Relaxed structures: Pd2In with Zn on 6 of 16 Pd sites

The cell and atoms relaxed within their starting symmetry. The learned potential PET-MAD chose the sites of any additives.

The crystal (In4Pd5Zn3), relaxed in r2SCAN:
{"group": "Pm", "cell": {"a": 5.367, "b": 4.241, "c": 8.997, "beta": 90.32}, "sites": [["In", "1a", 0.2591, 0, 0.4534], ["In", "1a", 0.7405, 0, 0.0466], ["In", "1b", 0.3018, 0.5, 0.9397], ["In", "1b", 0.6986, 0.5, 0.5603], ["Pd", "1a", 0.2416, 0, 0.1519], ["Pd", "1a", 0.5003, 0, 0.7498], ["Pd", "1a", 0.7579, 0, 0.3481], ["Pd", "1b", 0.1963, 0.5, 0.6382], ["Pd", "1b", 0.8041, 0.5, 0.8618], ["Zn", "1a", 0.0003, 0, 0.7501], ["Zn", "1b", 0.4996, 0.5, 0.2501], ["Zn", "1b", 0.9996, 0.5, 0.2499]]}
